Relaxed structures from a DFT study of MoOBr2 adsorbed on Mo(110) precovered with 8.0 O per nm²

They can include metastable forms and reference structures, such as a clean host or a free molecule. Learned potentials proposed many of the starting structures, and made any amorphous part.

A slab (Br2Mo65O10), relaxed in rev-vdW-DF2 with the first 32 atoms held:
77
Lattice="10.9074 0 0 -3.6358 10.2836 0 0 0 22.5" pbc="T T F"
Mo 0 0 6
Mo 2.727 0 6
Mo 5.454 0 6
Mo 8.181 0 6
Mo -0.909 2.571 6
Mo 1.818 2.571 6
Mo 4.545 2.571 6
Mo 7.272 2.571 6
Mo -1.818 5.142 6
Mo 0.909 5.142 6
Mo 3.636 5.142 6
Mo 6.363 5.142 6
Mo -2.727 7.713 6
Mo 0 7.713 6
Mo 2.727 7.713 6
Mo 5.454 7.713 6
Mo 0.909 1.285 8.226
Mo 3.636 1.285 8.226
Mo 6.363 1.285 8.226
Mo 9.089 1.285 8.226
Mo 0 3.856 8.226
Mo 2.727 3.856 8.226
Mo 5.454 3.856 8.226
Mo 8.181 3.856 8.226
Mo -0.909 6.427 8.226
Mo 1.818 6.427 8.226
Mo 4.545 6.427 8.226
Mo 7.272 6.427 8.226
Mo -1.818 8.998 8.226
Mo 0.909 8.998 8.226
Mo 3.636 8.998 8.226
Mo 6.363 8.998 8.226
Mo 7.27 2.545 10.411
Mo -0.897 2.564 10.437
Mo 1.839 2.562 10.444
Mo -1.804 5.112 10.445
Mo 0.92 5.12 10.432
Mo 0.012 7.737 10.43
Mo 2.721 0.007 10.483
Mo 5.45 0.001 10.492
Mo 4.547 2.577 10.475
Mo 3.647 5.124 10.484
Mo 6.396 5.109 10.459
Mo -2.689 7.697 10.512
Mo 2.749 7.692 10.48
Mo 5.494 7.68 10.486
Mo -3.597 10.273 10.499
Mo 4.565 10.275 10.479
Mo 5.528 3.734 12.641
Mo 8.24 3.758 12.61
Mo -0.729 6.378 12.589
Mo 1.918 6.495 12.642
Mo 0.98 9.019 12.636
Mo 0.854 1.221 12.669
Mo 6.358 1.213 12.658
Mo 9.038 1.225 12.684
Mo 0.095 3.785 12.672
Mo 2.75 3.91 12.682
Mo 4.727 6.353 12.737
Mo 6.432 8.873 12.721
Mo 3.754 8.96 12.723
Mo 3.565 1.297 12.759
Mo 7.379 6.318 12.776
Mo -1.714 8.881 12.88
O 3.244 5.524 13.838
O 2.273 8.082 13.849
O 2.185 0.347 13.925
O 4.954 0.345 13.865
O 7.649 0.337 13.904
O 10.37 0.315 13.858
O 4.108 2.967 13.861
O 5.011 7.976 13.919
O 7.689 7.946 13.955
O 7.532 4.876 14.283
Mo -1.434 4.934 14.522
Br -0.591 7.475 15.083
Br 0.655 3.673 15.302

A slab (Br2Mo65O10), relaxed in rev-vdW-DF2 with the first 32 atoms held:
77
Lattice="10.9074 0 0 -3.6358 10.2836 0 0 0 22.5" pbc="T T F"
Mo 0 0 6
Mo 2.727 0 6
Mo 5.454 0 6
Mo 8.181 0 6
Mo -0.909 2.571 6
Mo 1.818 2.571 6
Mo 4.545 2.571 6
Mo 7.272 2.571 6
Mo -1.818 5.142 6
Mo 0.909 5.142 6
Mo 3.636 5.142 6
Mo 6.363 5.142 6
Mo -2.727 7.713 6
Mo 0 7.713 6
Mo 2.727 7.713 6
Mo 5.454 7.713 6
Mo 0.909 1.285 8.226
Mo 3.636 1.285 8.226
Mo 6.363 1.285 8.226
Mo 9.089 1.285 8.226
Mo 0 3.856 8.226
Mo 2.727 3.856 8.226
Mo 5.454 3.856 8.226
Mo 8.181 3.856 8.226
Mo -0.909 6.427 8.226
Mo 1.818 6.427 8.226
Mo 4.545 6.427 8.226
Mo 7.272 6.427 8.226
Mo -1.818 8.998 8.226
Mo 0.909 8.998 8.226
Mo 3.636 8.998 8.226
Mo 6.363 8.998 8.226
Mo 2.721 0.004 10.442
Mo 5.458 0.009 10.433
Mo 10.876 0.018 10.43
Mo 9.074 5.125 10.414
Mo -0.015 7.74 10.446
Mo 1.784 2.583 10.494
Mo 4.533 2.583 10.492
Mo 7.277 2.566 10.482
Mo 9.988 2.577 10.466
Mo 0.878 5.163 10.476
Mo 3.6 5.172 10.49
Mo 6.337 5.161 10.462
Mo 2.693 7.74 10.494
Mo 5.434 7.736 10.49
Mo 8.159 7.715 10.469
Mo 4.55 10.281 10.465
Mo 8.093 3.876 12.619
Mo 7.219 6.381 12.633
Mo -1.011 6.497 12.606
Mo -1.921 9.116 12.639
Mo 3.678 1.338 12.663
Mo 6.382 1.327 12.653
Mo 9.138 1.264 12.749
Mo 0.958 1.36 12.659
Mo -0.119 3.939 12.729
Mo 5.354 3.877 12.672
Mo 2.636 3.967 12.724
Mo 6.336 8.968 12.685
Mo 0.817 9.106 12.748
Mo 3.506 9.075 12.718
Mo 4.482 6.401 12.754
Mo 1.69 6.501 12.77
O 7.756 2.291 13.843
O 5.932 7.324 13.846
O 2.359 2.238 13.857
O 5.073 2.233 13.863
O -0.397 2.273 13.879
O 4.11 4.777 13.933
O 1.281 4.851 13.909
O 3.103 7.419 13.883
O 5.002 9.906 13.87
Mo -0.635 7.981 14.65
O 0.862 9.016 14.77
Br 8.661 5.737 14.948
Br -2.702 9.377 15.236

A slab (Br2Mo65O10), relaxed in rev-vdW-DF2 with the first 32 atoms held:
77
Lattice="10.9074 0 0 -3.6358 10.2836 0 0 0 22.5" pbc="T T F"
Mo 0 0 6
Mo 2.727 0 6
Mo 5.454 0 6
Mo 8.181 0 6
Mo -0.909 2.571 6
Mo 1.818 2.571 6
Mo 4.545 2.571 6
Mo 7.272 2.571 6
Mo -1.818 5.142 6
Mo 0.909 5.142 6
Mo 3.636 5.142 6
Mo 6.363 5.142 6
Mo -2.727 7.713 6
Mo 0 7.713 6
Mo 2.727 7.713 6
Mo 5.454 7.713 6
Mo 0.909 1.285 8.226
Mo 3.636 1.285 8.226
Mo 6.363 1.285 8.226
Mo 9.089 1.285 8.226
Mo 0 3.856 8.226
Mo 2.727 3.856 8.226
Mo 5.454 3.856 8.226
Mo 8.181 3.856 8.226
Mo -0.909 6.427 8.226
Mo 1.818 6.427 8.226
Mo 4.545 6.427 8.226
Mo 7.272 6.427 8.226
Mo -1.818 8.998 8.226
Mo 0.909 8.998 8.226
Mo 3.636 8.998 8.226
Mo 6.363 8.998 8.226
Mo 1.834 2.571 10.444
Mo -2.719 7.708 10.444
Mo 0.02 7.701 10.428
Mo 5.45 7.7 10.427
Mo 4.569 10.247 10.436
Mo -0.869 2.534 10.494
Mo 7.303 2.542 10.485
Mo 4.567 2.553 10.502
Mo -1.794 5.132 10.491
Mo 0.91 5.135 10.463
Mo 3.64 5.139 10.492
Mo 6.384 5.132 10.484
Mo 2.719 7.707 10.458
Mo -3.609 10.255 10.462
Mo -0.916 10.273 10.452
Mo 1.835 10.26 10.486
Mo 9.222 1.22 12.64
Mo 4.542 6.356 12.644
Mo -1.751 8.916 12.64
Mo 6.558 1.208 12.723
Mo 3.692 1.37 12.665
Mo 8.256 3.736 12.736
Mo 0.168 3.802 12.726
Mo 5.571 3.816 12.746
Mo 2.792 3.898 12.67
Mo -0.974 6.376 12.661
Mo 7.22 6.357 12.662
Mo 1.757 6.475 12.742
Mo 3.752 8.931 12.678
Mo 6.444 8.926 12.657
Mo 0.927 9.067 12.659
Mo 1.094 1.261 12.766
O 5.038 0.402 13.829
O 6.86 2.824 13.93
O 9.669 2.775 13.854
O 4.066 2.948 13.886
O 8.558 5.441 13.853
O 0.373 5.468 13.88
O 3.127 5.517 13.868
O 5.831 5.5 13.906
O 2.266 8.136 13.853
O 1.045 1.284 14.791
Mo -3.209 9.868 14.792
Br 5.243 9.346 15.148
Br -1.253 8.419 15.296

A slab (Br2Mo65O10), relaxed in rev-vdW-DF2 with the first 32 atoms held:
77
Lattice="10.9074 0 0 -3.6358 10.2836 0 0 0 22.5" pbc="T T F"
Mo 0 0 6
Mo 2.727 0 6
Mo 5.454 0 6
Mo 8.181 0 6
Mo -0.909 2.571 6
Mo 1.818 2.571 6
Mo 4.545 2.571 6
Mo 7.272 2.571 6
Mo -1.818 5.142 6
Mo 0.909 5.142 6
Mo 3.636 5.142 6
Mo 6.363 5.142 6
Mo -2.727 7.713 6
Mo 0 7.713 6
Mo 2.727 7.713 6
Mo 5.454 7.713 6
Mo 0.909 1.285 8.226
Mo 3.636 1.285 8.226
Mo 6.363 1.285 8.226
Mo 9.089 1.285 8.226
Mo 0 3.856 8.226
Mo 2.727 3.856 8.226
Mo 5.454 3.856 8.226
Mo 8.181 3.856 8.226
Mo -0.909 6.427 8.226
Mo 1.818 6.427 8.226
Mo 4.545 6.427 8.226
Mo 7.272 6.427 8.226
Mo -1.818 8.998 8.226
Mo 0.909 8.998 8.226
Mo 3.636 8.998 8.226
Mo 6.363 8.998 8.226
Mo 1.839 2.552 10.409
Mo 4.55 2.557 10.444
Mo 7.266 2.56 10.433
Mo 0.936 5.118 10.43
Mo 3.635 5.12 10.443
Mo 0.025 7.734 10.429
Mo 2.731 0.007 10.488
Mo 8.187 0 10.481
Mo 9.977 2.579 10.47
Mo -1.801 5.115 10.477
Mo 6.407 5.117 10.496
Mo -2.687 7.707 10.515
Mo 2.752 7.69 10.479
Mo 5.499 7.689 10.469
Mo -3.604 10.277 10.492
Mo 1.824 10.269 10.48
Mo 5.454 3.794 12.534
Mo 0.116 3.77 12.608
Mo -0.682 6.394 12.572
Mo 0.869 1.222 12.654
Mo 6.306 1.25 12.729
Mo 9.066 1.189 12.656
Mo 3.567 1.252 12.666
Mo 2.803 3.853 12.652
Mo 4.751 6.388 12.709
Mo 1.966 6.462 12.651
Mo 6.446 8.9 12.731
Mo 0.997 8.975 12.667
Mo 3.767 8.958 12.714
Mo 7.413 6.357 12.823
Mo 8.242 3.82 12.869
Mo -1.711 8.891 12.867
O 6.678 2.909 13.828
O 3.333 5.425 13.821
O 2.324 8.053 13.849
O 4.892 0.331 13.87
O 7.668 0.333 13.889
O 10.394 0.322 13.861
O 2.201 0.372 13.9
O 5.049 7.982 13.924
O 7.708 7.996 13.975
O 7.829 5.2 14.415
Mo -1.137 4.994 14.534
Br -0.523 7.728 15.042
Br 0.896 3.533 15.17

A slab (Br2Mo65O10), relaxed in rev-vdW-DF2 with the first 32 atoms held:
77
Lattice="10.9074 0 0 -3.6358 10.2836 0 0 0 22.5" pbc="T T F"
Mo 0 0 6
Mo 2.727 0 6
Mo 5.454 0 6
Mo 8.181 0 6
Mo -0.909 2.571 6
Mo 1.818 2.571 6
Mo 4.545 2.571 6
Mo 7.272 2.571 6
Mo -1.818 5.142 6
Mo 0.909 5.142 6
Mo 3.636 5.142 6
Mo 6.363 5.142 6
Mo -2.727 7.713 6
Mo 0 7.713 6
Mo 2.727 7.713 6
Mo 5.454 7.713 6
Mo 0.909 1.285 8.226
Mo 3.636 1.285 8.226
Mo 6.363 1.285 8.226
Mo 9.089 1.285 8.226
Mo 0 3.856 8.226
Mo 2.727 3.856 8.226
Mo 5.454 3.856 8.226
Mo 8.181 3.856 8.226
Mo -0.909 6.427 8.226
Mo 1.818 6.427 8.226
Mo 4.545 6.427 8.226
Mo 7.272 6.427 8.226
Mo -1.818 8.998 8.226
Mo 0.909 8.998 8.226
Mo 3.636 8.998 8.226
Mo 6.363 8.998 8.226
Mo -0.853 2.542 10.448
Mo 1.837 2.577 10.426
Mo -2.713 7.707 10.446
Mo 0.015 7.697 10.432
Mo 5.45 7.705 10.445
Mo 7.312 2.55 10.488
Mo 4.558 2.559 10.48
Mo -1.796 5.131 10.486
Mo 0.907 5.142 10.464
Mo 3.639 5.146 10.488
Mo 6.388 5.128 10.487
Mo 2.728 7.719 10.47
Mo -3.596 10.257 10.452
Mo -0.915 10.281 10.456
Mo 1.835 10.263 10.493
Mo 4.582 10.261 10.499
Mo 0.133 3.809 12.647
Mo 4.545 6.357 12.639
Mo 9.206 1.175 12.655
Mo 0.986 1.284 12.734
Mo 6.49 1.254 12.727
Mo 3.682 1.364 12.655
Mo 8.328 3.678 12.733
Mo 5.531 3.759 12.733
Mo 2.795 3.904 12.651
Mo 7.233 6.321 12.652
Mo -0.96 6.388 12.678
Mo 1.776 6.492 12.744
Mo 6.483 8.845 12.692
Mo -1.728 8.932 12.656
Mo 0.937 9.079 12.659
Mo 3.757 8.883 12.774
O 0.388 5.411 13.842
O 8.594 5.373 13.829
O 7.846 0.302 13.872
O 4.971 0.404 13.852
O 6.887 2.876 13.922
O 4.033 2.957 13.896
O 3.14 5.522 13.864
O 5.855 5.459 13.863
O 2.24 8.121 13.899
Mo -3.105 9.946 14.744
O 0.82 1.459 14.766
Br -1.207 8.359 15.277
Br 5.868 8.427 15.332
